Relaxed surfaces of Ni3Zn2O8 (R-3m)

Miller indices refer to the conventional cell with roughly a = 5.7 Å, c = 14.3 Å. A slab's termination, or an adsorbate's site, needn't be the most stable one. Unless it was free, the lattice is the bulk crystal's, which may come from another functional.

A (0001) slab (18 Ni, 48 O and 12 Zn atoms), relaxed in r2SCAN+U with the first 30 atoms held:
78
Lattice="0 9.8333 0 -8.5159 4.9167 0 0 0 21.7098" pbc="T T F"
O -1.557 0.899 8.298
O -2.839 3.119 8.298
O -5.677 3.278 8.283
O 0 3.278 8.283
O -6.959 5.815 8.298
O -4.395 5.815 8.298
O -1.282 5.815 8.298
O -5.677 8.036 8.298
O 0 8.036 8.298
O -2.839 8.194 8.283
O -7.234 10.732 8.298
O -4.12 10.732 8.298
Zn 0 0 8.871
Zn -2.839 4.917 8.871
Zn -5.677 9.833 8.871
Zn -5.677 3.278 10.339
Zn 0 3.278 10.339
Zn -2.839 8.194 10.339
O 0 0 10.927
O -4.12 2.379 10.912
O -1.557 2.379 10.912
O -2.839 4.917 10.927
O -5.677 5.075 10.912
O 0 5.075 10.912
O -6.959 7.296 10.912
O -4.395 7.296 10.912
O -1.282 7.296 10.912
O -5.677 9.833 10.927
O -2.839 9.992 10.912
O -7.234 12.212 10.912
Zn 0 0.001 6.077
Zn -2.838 4.917 6.078
Zn -5.677 9.834 6.078
O -0.001 1.827 6.277
O -6.935 4.003 6.278
O -4.421 4.004 6.275
O -1.258 4.003 6.277
O -2.839 6.743 6.277
O -7.259 8.92 6.275
O -4.096 8.92 6.277
O -1.581 8.92 6.276
O -5.679 11.66 6.277
O -5.679 6.554 6.36
O -0.002 6.554 6.36
O -2.84 11.471 6.36
Ni -4.252 2.455 7.3
Ni -1.427 2.454 7.3
Ni -5.678 4.924 7.3
Ni 0 4.924 7.301
Ni -7.091 7.372 7.3
Ni -4.265 7.371 7.3
Ni -1.413 7.372 7.3
Ni -2.839 9.84 7.301
Ni -7.104 12.287 7.3
Ni -1.426 0.823 11.909
Ni -2.838 3.271 11.91
Ni -7.089 5.741 11.91
Ni -4.264 5.74 11.91
Ni -1.412 5.74 11.91
Ni -5.677 8.188 11.91
Ni 0 8.188 11.91
Ni -7.103 10.657 11.91
Ni -4.251 10.657 11.91
O -2.837 1.641 12.849
O -5.676 6.557 12.85
O -8.513 11.474 12.849
O 0.001 1.451 12.932
O -7.258 4.192 12.933
O -4.097 4.191 12.934
O -1.581 4.192 12.933
O -2.838 6.368 12.933
O -6.936 9.108 12.934
O -4.42 9.109 12.934
O -1.258 9.108 12.934
O -5.677 11.285 12.933
Zn -0.001 3.277 13.133
Zn -2.84 8.193 13.132
Zn -5.678 13.11 13.132

A (0001) slab with H2O added as an adsorbate (2 H, 18 Ni, 49 O and 12 Zn atoms), relaxed in r2SCAN+U with the first 24 atoms held:
81
Lattice="0 9.8333 0 -8.5159 4.9167 0 0 0 21.7098" pbc="T T F"
Zn 0 0.001 6.077
Zn -2.838 4.917 6.078
Zn -5.677 9.834 6.078
O -0.001 1.827 6.277
O -6.935 4.003 6.278
O -4.421 4.004 6.275
O -1.258 4.003 6.277
O -2.839 6.743 6.277
O -7.259 8.92 6.275
O -4.096 8.92 6.277
O -1.581 8.92 6.275
O -5.679 11.66 6.277
O -5.679 6.554 6.36
O -0.002 6.554 6.36
O -2.84 11.471 6.36
Ni -4.252 2.455 7.3
Ni -1.427 2.454 7.3
Ni -5.678 4.924 7.3
Ni 0 4.924 7.3
Ni -7.091 7.372 7.3
Ni -4.265 7.371 7.3
Ni -1.413 7.372 7.3
Ni -2.839 9.84 7.3
Ni -7.104 12.287 7.3
O -2.841 3.147 8.282
O -5.676 3.279 8.273
O -6.985 5.799 8.281
O -4.371 5.802 8.284
O -1.31 5.802 8.281
O -5.675 8.065 8.282
O 0 8.063 8.284
O -8.515 8.196 8.288
O -2.838 8.195 8.273
O -7.208 10.719 8.282
O -4.149 10.716 8.282
O -1.534 10.717 8.282
Zn -2.839 4.914 9.009
Zn -5.682 9.83 9.016
Zn -0.003 9.834 9.008
Zn -2.843 8.195 10.231
Zn -5.679 13.107 10.23
Zn -0.001 3.277 10.343
O -1.567 2.373 10.951
O -2.844 4.913 10.999
O -5.668 5.018 11.024
O -0.001 5.079 10.964
O -6.955 7.292 10.962
O -4.348 7.312 11.03
O -1.327 7.331 11.025
O -5.683 9.829 11.01
O -0.005 9.828 10.998
O -2.855 9.937 11.026
O -7.195 12.243 11.03
O -4.176 12.225 11.027
Ni -1.427 0.828 11.97
Ni -2.835 3.266 11.971
Ni -7.092 5.742 11.972
Ni -4.255 5.729 11.998
Ni -1.412 5.736 11.973
Ni -5.687 8.181 11.984
Ni -0.004 8.2 11.997
Ni -7.112 10.65 11.985
Ni -4.267 10.646 12.002
O -2.829 1.644 12.923
O -5.685 6.553 12.921
O -0.005 6.55 12.921
O -7.271 4.207 13.022
O -4.077 4.182 13.027
O -1.556 4.178 12.955
O -2.83 6.348 13.023
O -8.513 6.396 12.953
O -6.952 9.096 12.995
O -4.439 9.103 13.028
O -1.255 9.127 13.026
O -5.69 11.269 13.028
Zn -2.841 8.189 13.051
Zn -5.683 13.11 13.051
Zn -8.503 8.203 13.448
H -0.843 1.846 15.256
O -0.746 2.804 15.344
H -1.644 3.162 15.298

A (0001) slab with H2O added as an adsorbate (2 H, 18 Ni, 49 O and 12 Zn atoms), relaxed in r2SCAN+U with the first 24 atoms held:
81
Lattice="0 9.8333 0 -8.5159 4.9167 0 0 0 21.7098" pbc="T T F"
Zn 0 0.001 6.077
Zn -2.838 4.917 6.078
Zn -5.677 9.834 6.078
O -0.001 1.827 6.277
O -6.935 4.003 6.278
O -4.421 4.004 6.275
O -1.258 4.003 6.277
O -2.839 6.743 6.277
O -7.259 8.92 6.275
O -4.096 8.92 6.277
O -1.581 8.92 6.275
O -5.679 11.66 6.277
O -5.679 6.554 6.36
O -0.002 6.554 6.36
O -2.84 11.471 6.36
Ni -4.252 2.455 7.3
Ni -1.427 2.454 7.3
Ni -5.678 4.924 7.3
Ni 0 4.924 7.3
Ni -7.091 7.372 7.3
Ni -4.265 7.371 7.3
Ni -1.413 7.372 7.3
Ni -2.839 9.84 7.3
Ni -7.104 12.287 7.3
O -2.841 3.146 8.282
O -5.676 3.279 8.273
O -6.986 5.798 8.28
O -4.371 5.801 8.284
O -1.31 5.802 8.281
O -5.675 8.063 8.283
O 0 8.065 8.284
O -8.515 8.195 8.288
O -2.838 8.196 8.273
O -7.209 10.72 8.282
O -4.148 10.717 8.282
O -1.532 10.716 8.282
Zn -0.002 0.001 9.016
Zn -2.839 4.914 9.009
Zn -5.682 9.83 9.009
Zn -2.841 8.191 10.23
Zn -5.683 13.107 10.23
Zn -0.003 3.271 10.344
O -0.006 5.078 10.949
O -1.564 2.366 10.964
O -2.847 4.908 10.999
O -5.675 5.017 11.03
O -6.961 7.28 10.962
O -4.344 7.305 11.027
O -1.328 7.326 11.026
O -5.684 9.825 10.999
O -0.007 9.826 11.01
O -2.854 9.934 11.029
O -7.198 12.244 11.028
O -4.181 12.22 11.025
Ni -2.841 3.26 11.972
Ni -7.096 5.74 11.986
Ni -4.257 5.724 11.999
Ni -1.413 5.727 11.97
Ni -5.687 8.177 11.972
Ni -0.006 8.194 12.001
Ni -7.114 10.643 11.97
Ni -4.271 10.642 11.999
Ni -1.432 10.656 11.984
O -0.005 6.536 12.922
O -5.684 6.554 12.922
O -2.841 11.471 12.921
O -0.006 1.461 12.992
O -7.272 4.198 13.028
O -4.082 4.179 13.024
O -1.563 4.164 12.952
O -2.827 6.341 13.026
O -6.967 9.079 12.953
O -4.447 9.098 13.024
O -1.258 9.114 13.028
O -5.7 11.258 13.026
Zn -2.848 8.184 13.05
Zn -5.683 13.101 13.051
Zn -0.008 3.249 13.45
O -0.011 4.149 15.34
H -0.785 4.725 15.273
H -7.76 9.652 15.274

A (0001) slab with NH3 added as an adsorbate (3 H, 1 N, 18 Ni, 48 O and 12 Zn atoms), relaxed in r2SCAN+U with the first 24 atoms held:
82
Lattice="0 9.8333 0 -8.5159 4.9167 0 0 0 21.7098" pbc="T T F"
Zn 0 0.001 6.077
Zn -2.838 4.917 6.078
Zn -5.677 9.834 6.078
O -0.001 1.827 6.277
O -6.935 4.003 6.278
O -4.421 4.004 6.275
O -1.258 4.003 6.277
O -2.839 6.743 6.277
O -7.259 8.92 6.275
O -4.096 8.92 6.277
O -1.581 8.92 6.275
O -5.679 11.66 6.277
O -5.679 6.554 6.36
O -0.002 6.554 6.36
O -2.84 11.471 6.36
Ni -4.252 2.455 7.3
Ni -1.427 2.454 7.3
Ni -5.678 4.924 7.3
Ni 0 4.924 7.3
Ni -7.091 7.372 7.3
Ni -4.265 7.371 7.3
Ni -1.413 7.372 7.3
Ni -2.839 9.84 7.3
Ni -7.104 12.287 7.3
O -2.841 3.147 8.282
O -5.676 3.279 8.271
O -6.985 5.798 8.281
O -4.37 5.801 8.284
O -1.311 5.802 8.281
O -5.675 8.064 8.282
O 0 8.064 8.285
O -8.515 8.195 8.289
O -2.838 8.195 8.271
O -7.208 10.72 8.282
O -4.149 10.716 8.283
O -1.533 10.716 8.282
Zn -0.002 0.001 9.012
Zn -2.839 4.913 9.013
Zn -5.682 9.83 9.012
Zn -2.843 8.191 10.221
Zn -5.681 13.107 10.221
Zn -0.004 3.275 10.365
O -1.575 2.367 10.95
O -0.007 5.088 10.949
O -6.95 7.281 10.949
O -2.845 4.91 11.005
O -5.669 5.01 11.036
O -4.34 7.309 11.037
O -1.333 7.333 11.036
O -5.685 9.827 11.005
O -0.007 9.828 11.004
O -2.86 9.928 11.035
O -4.186 12.224 11.036
O -7.193 12.251 11.038
Ni -1.431 0.827 11.976
Ni -2.837 3.262 11.976
Ni -7.096 5.744 11.976
Ni -4.255 5.725 12.005
Ni -1.411 5.73 11.977
Ni -5.692 8.178 11.976
Ni -0.006 8.201 12.005
Ni -7.116 10.646 11.977
Ni -4.273 10.642 12.006
O -2.836 1.64 12.924
O -0.005 6.543 12.925
O -5.689 6.556 12.924
O -0.005 1.487 12.954
O -7.273 4.21 13.032
O -4.079 4.18 13.033
O -1.553 4.167 12.955
O -2.829 6.344 13.032
Zn -2.846 8.188 13.018
O -6.977 9.082 12.957
O -4.45 9.098 13.033
O -1.257 9.125 13.033
O -5.699 11.26 13.033
Zn -5.685 13.105 13.017
Zn -0.008 3.272 13.515
N -0.033 3.248 15.562
H -0.884 3.678 15.906
H -8.512 7.208 15.897
H -7.755 8.67 15.937

A (0001) slab with NH3 added as an adsorbate (3 H, 1 N, 18 Ni, 48 O and 12 Zn atoms), relaxed in r2SCAN+U with the first 24 atoms held:
82
Lattice="0 9.8333 0 -8.5159 4.9167 0 0 0 21.7098" pbc="T T F"
Zn 0 0.001 6.077
Zn -2.838 4.917 6.078
Zn -5.677 9.834 6.078
O -0.001 1.827 6.277
O -6.935 4.003 6.278
O -4.421 4.004 6.275
O -1.258 4.003 6.277
O -2.839 6.743 6.277
O -7.259 8.92 6.275
O -4.096 8.92 6.277
O -1.581 8.92 6.275
O -5.679 11.66 6.277
O -5.679 6.554 6.36
O -0.002 6.554 6.36
O -2.84 11.471 6.36
Ni -4.252 2.455 7.3
Ni -1.427 2.454 7.3
Ni -5.678 4.924 7.3
Ni 0 4.924 7.3
Ni -7.091 7.372 7.3
Ni -4.265 7.371 7.3
Ni -1.413 7.372 7.3
Ni -2.839 9.84 7.3
Ni -7.104 12.287 7.3
O -2.841 3.147 8.282
O -5.676 3.279 8.271
O 0.001 3.279 8.289
O -6.985 5.798 8.281
O -4.37 5.801 8.284
O -1.311 5.802 8.281
O -5.675 8.064 8.282
O 0 8.064 8.285
O -2.838 8.195 8.271
O -7.208 10.72 8.282
O -4.149 10.716 8.283
O -1.533 10.716 8.282
Zn -0.002 0.001 9.012
Zn -2.839 4.913 9.013
Zn -5.682 9.83 9.012
Zn -2.844 8.191 10.221
Zn -5.682 13.108 10.221
Zn -0.005 3.275 10.366
O -0.008 5.088 10.949
O -6.951 7.281 10.948
O -1.576 2.368 10.951
O -2.846 4.91 11.006
O -5.67 5.011 11.036
O -4.34 7.309 11.038
O -1.334 7.332 11.036
O -5.686 9.827 11.004
O -0.008 9.828 11.004
O -2.861 9.928 11.035
O -4.186 12.224 11.036
O -7.194 12.252 11.037
Ni -1.432 0.827 11.976
Ni -2.838 3.262 11.977
Ni -7.098 5.744 11.976
Ni -4.256 5.725 12.005
Ni -1.412 5.73 11.978
Ni -5.693 8.179 11.975
Ni -0.007 8.201 12.005
Ni -7.117 10.646 11.975
Ni -4.274 10.642 12.005
O -2.837 1.639 12.924
O -0.005 6.543 12.924
O -5.691 6.556 12.924
O -0.007 1.487 12.954
O -7.275 4.21 13.033
O -4.081 4.18 13.033
O -1.555 4.167 12.958
O -2.83 6.344 13.033
Zn -2.848 8.188 13.017
O -6.979 9.082 12.954
O -4.452 9.098 13.033
O -1.258 9.125 13.032
O -5.7 11.261 13.032
Zn -5.687 13.105 13.018
Zn -0.011 3.272 13.514
N -8.456 8.157 15.559
H -8.451 7.199 15.89
H -7.609 8.614 15.877
H -0.737 3.718 15.965

A (0001) slab (18 Ni, 48 O and 12 Zn atoms), relaxed in r2SCAN+U with the first 24 atoms held:
78
Lattice="0 9.8333 0 -8.5159 4.9167 0 0 0 21.7098" pbc="T T F"
Zn 0 0.001 6.077
Zn -2.838 4.917 6.078
Zn -5.677 9.834 6.078
O -0.001 1.827 6.277
O -6.935 4.003 6.278
O -4.421 4.004 6.275
O -1.258 4.003 6.277
O -2.839 6.743 6.277
O -7.259 8.92 6.275
O -4.096 8.92 6.277
O -1.581 8.92 6.275
O -5.679 11.66 6.277
O -5.679 6.554 6.36
O -0.002 6.554 6.36
O -2.84 11.471 6.36
Ni -4.252 2.455 7.3
Ni -1.427 2.454 7.3
Ni -5.678 4.924 7.3
Ni 0 4.924 7.3
Ni -7.091 7.372 7.3
Ni -4.265 7.371 7.3
Ni -1.413 7.372 7.3
Ni -2.839 9.84 7.3
Ni -7.104 12.287 7.3
O -1.532 0.885 8.283
O -2.839 3.148 8.283
O -5.676 3.279 8.277
O 0.001 3.279 8.277
O -6.987 5.8 8.281
O -4.37 5.801 8.282
O -1.31 5.8 8.282
O -5.677 8.064 8.283
O 0 8.064 8.283
O -2.838 8.195 8.277
O -7.209 10.718 8.283
O -4.149 10.716 8.281
Zn -2.841 4.915 9.017
Zn -5.68 9.831 9.016
Zn -0.002 9.831 9.016
Zn -0.004 3.275 10.253
Zn -2.843 8.191 10.255
Zn -5.681 13.109 10.255
O -1.528 2.395 11.015
O -2.848 4.911 11.008
O -5.685 5.035 11.01
O -0.008 5.034 11.012
O -6.998 7.309 11.011
O -4.368 7.312 11.013
O -1.321 7.307 11.01
O -5.685 9.828 11.008
O -0.008 9.826 11.007
O -2.846 9.951 11.01
O -7.205 12.227 11.013
O -4.158 12.226 11.01
Ni -2.846 3.269 11.991
Ni -7.1 5.733 11.99
Ni -4.269 5.733 11.989
Ni -1.422 5.734 11.992
Ni -5.684 8.186 11.99
Ni -0.007 8.186 11.989
Ni -1.43 10.65 11.99
Ni -7.107 10.65 11.99
Ni -4.261 10.65 11.99
O -5.683 6.552 12.925
O -0.005 6.553 12.925
O -2.844 11.468 12.925
O -0.007 1.438 13.016
O -4.099 4.189 13.017
O -1.597 4.192 13.021
O -2.846 6.355 13.017
O -6.936 9.106 13.018
O -4.434 9.108 13.017
O -1.259 9.105 13.016
O -5.683 11.272 13.016
O -7.273 14.023 13.016
Zn -0.01 3.273 13.108
Zn -2.847 8.189 13.112
Zn -5.686 13.105 13.112
